Relaxed surfaces of PbO (R3)

Miller indices refer to the conventional cell with roughly a = 7.8 Å, c = 9.3 Å. A slab's termination, or an adsorbate's site, needn't be the most stable one. Unless it was free, the lattice is the bulk crystal's, which may come from another functional.

A (11-20) slab (12 O and 12 Pb atoms), relaxed in r2SCAN with the first 8 atoms held:
24
Lattice="5.4985 0 0 -0.3256 7.6531 0 0 0 24.348" pbc="T T F"
Pb 0.153 0.016 11.228
Pb -0.148 3.849 11.155
O 1.91 6.893 11.155
O 1.884 3.895 12.101
O 4.644 5.746 12.118
Pb 2.564 5.819 12.99
O 0.665 1.002 13.192
Pb 2.622 2.064 13.193
Pb 0.429 0.773 6.759
O 1.604 2.661 7.02
Pb -0.109 4.039 7.263
O 4.596 2.084 8.01
O 1.849 0.099 8.298
Pb 2.606 2.109 8.955
O 0.568 4.791 9.245
Pb 2.442 5.977 9.23
Pb -0.116 3.707 14.919
O 2.071 3.128 15.103
Pb 5.096 7.648 15.108
O 1.988 0.111 16.065
O 4.756 1.898 16.092
O 0.208 5.149 16.524
Pb 2.702 2.043 16.936
Pb 2.149 5.795 16.902

A (11-20) slab (24 O and 24 Pb atoms), relaxed in r2SCAN with the first 20 atoms held:
48
Lattice="5.4985 0 0 -0.6512 15.3063 0 0 0 26.2565" pbc="T T F"
O 0.665 1.002 11.155
Pb 2.622 2.064 11.156
O 0.34 8.655 11.155
Pb 2.297 9.717 11.156
Pb 0.015 0.022 13.064
O 2.073 3.067 13.064
Pb -0.01 3.843 13.136
Pb -0.311 7.675 13.064
O 1.747 10.72 13.064
Pb -0.336 11.496 13.136
O 2.047 0.068 14.009
O 4.807 1.919 14.026
O 1.721 7.721 14.009
O 4.481 9.572 14.026
Pb 2.727 1.993 14.898
Pb 2.401 9.646 14.898
O 0.503 4.828 15.1
Pb 2.46 5.89 15.101
O 0.177 12.482 15.1
Pb 2.134 13.543 15.101
O -0.066 12.833 7.739
Pb 2.046 12.946 7.814
Pb 0.313 4.508 8.686
O 1.47 6.428 8.958
Pb -0.277 7.751 9.175
Pb -0.452 15.211 9.192
O 1.718 14.549 9.301
Pb 4.898 11.554 9.37
O 4.48 5.807 9.973
O 1.655 11.62 9.972
O 1.767 3.867 10.181
O 4.322 13.448 10.407
Pb 2.478 5.843 10.887
Pb 2.226 13.524 11.189
Pb -0.247 6.778 16.708
Pb -0.557 15.042 16.764
Pb -0.115 3.277 17.038
Pb -0.198 11.377 17.026
O 1.881 6.55 17.154
O 1.77 14.915 17.181
O 1.898 11.914 17.253
O 1.979 3.441 17.9
O 4.555 13.254 17.983
O 4.665 5.216 18.084
O 0.167 1.219 18.405
Pb 2.445 13.301 18.752
Pb 2.259 1.397 18.869
Pb 2.568 5.314 18.894

A (01-12) slab (24 O and 24 Pb atoms), relaxed in r2SCAN with the first 22 atoms held:
48
Lattice="7.8903 0 0 0 10.997 0 0 0 25.9455" pbc="T T F"
Pb 7.817 0.01 11.031
Pb 3.945 0.148 11.037
Pb 7.817 5.509 11.031
Pb 3.945 5.646 11.037
O 2.999 3.614 11.082
O 2.999 9.113 11.082
O 5.854 4.996 12.016
O 5.854 10.494 12.016
O 2.982 0.855 12.934
O 2.982 6.353 12.934
Pb 2.111 2.934 13.007
Pb 2.111 8.433 13.007
Pb 5.853 3.039 13.078
Pb 5.853 8.537 13.078
O 3.945 3.588 14.081
O 3.945 9.087 14.081
Pb 3.872 0.173 14.857
Pb 0 0.311 14.863
O 6.945 3.777 14.909
Pb 3.872 5.671 14.857
Pb 0 5.809 14.863
O 6.945 9.276 14.909
Pb 0.038 5.212 7.352
Pb 7.743 0.642 7.473
O 7.51 2.986 7.696
O 1.545 5.129 8.841
O 1.355 10.841 8.856
O 6.676 6.07 9.1
Pb 1.847 8.738 9.16
O 6.546 0.717 9.317
Pb 1.855 3.005 9.255
Pb 5.947 8.097 9.286
Pb 6.036 2.907 9.372
O 7.745 8.759 10.255
O 7.865 3.279 10.601
O 1.906 10.803 15.891
O 1.903 5.401 15.965
Pb 6.156 8.443 16.844
O 7.376 1.384 16.851
Pb 6.218 3.364 16.939
O 7.214 6.483 16.889
Pb 1.693 2.294 17.215
Pb 2.032 9.729 17.834
O 0.237 3.809 18.01
Pb 1.114 5.823 18.021
O 7.738 9.487 18.002
O 1.503 0.689 18.782
Pb 7.224 0.437 18.906

A (10-11) slab (12 O and 12 Pb atoms), relaxed in r2SCAN with the first 8 atoms held:
24
Lattice="5.4985 0 0 -0.1628 5.4961 0 0 0 28.8259" pbc="T T F"
O 0.34 1.732 12.704
Pb 5.025 5.176 13.329
Pb 2.297 2.471 13.466
O 1.559 4.529 14.02
O 4.481 0.31 15.361
O 1.747 1.8 15.515
Pb 2.239 5.231 16.021
Pb 5.163 2.288 16.122
Pb 5.314 0.082 7.923
O 0.22 2.246 8.101
Pb 2.313 2.839 8.072
O 1.724 4.96 8.618
O 4.685 0.408 10.051
O 2.114 2.231 10.254
Pb 5.327 2.552 10.433
Pb 2.547 0.062 10.631
O 0.216 1.667 18.553
Pb 5.122 4.916 18.64
Pb 2.365 2.271 18.769
O 1.604 4.247 19.51
O 4.416 5.458 20.696
O 1.926 1.553 20.882
Pb 5.275 2.066 20.877
Pb 2.362 5.002 21.463

A (21-31) slab (20 O and 20 Pb atoms), relaxed in r2SCAN with the first 16 atoms held:
40
Lattice="5.4985 0 0 -0.4884 12.1387 0 0 0 26.7447" pbc="T T F"
Pb 2.46 4.908 11.044
Pb -0.336 10.848 11.008
O 4.481 8.74 11.224
Pb 2.401 8.526 12.073
Pb 5.351 2.358 12.185
O 1.884 2.094 13.094
O 1.91 5.237 13.174
O 0.177 11.142 13.185
Pb 2.622 0.007 13.531
Pb -0.173 5.947 13.495
O 4.644 3.839 13.712
Pb 2.564 3.625 14.56
Pb 5.025 9.595 14.672
O 1.559 9.331 15.581
O 2.073 0.336 15.661
O 0.34 6.241 15.673
Pb -0.166 11.766 7.413
O 1.929 11.865 8.09
Pb 0.351 3.398 8.557
O 0.083 9.655 8.595
Pb 2.297 9.752 8.673
O 2.458 3.021 8.785
O 5.225 1.217 8.857
Pb 5.186 7.555 9.5
Pb 3.067 1.178 9.676
O 1.658 7.094 10.546
O 0.448 3.97 10.809
O 1.851 10.225 10.832
Pb 5.386 0.931 15.631
Pb 2.388 7.213 15.655
O 4.31 11.007 16.237
Pb 5.289 4.251 17.014
Pb 2.246 10.823 17.055
Pb -0.228 7.667 17.611
O 0.186 1.755 17.683
O 1.926 7.297 17.894
O 1.853 4.146 18.001
Pb 2.206 1.988 18.195
O 4.631 5.779 18.546
Pb 2.543 5.764 19.352
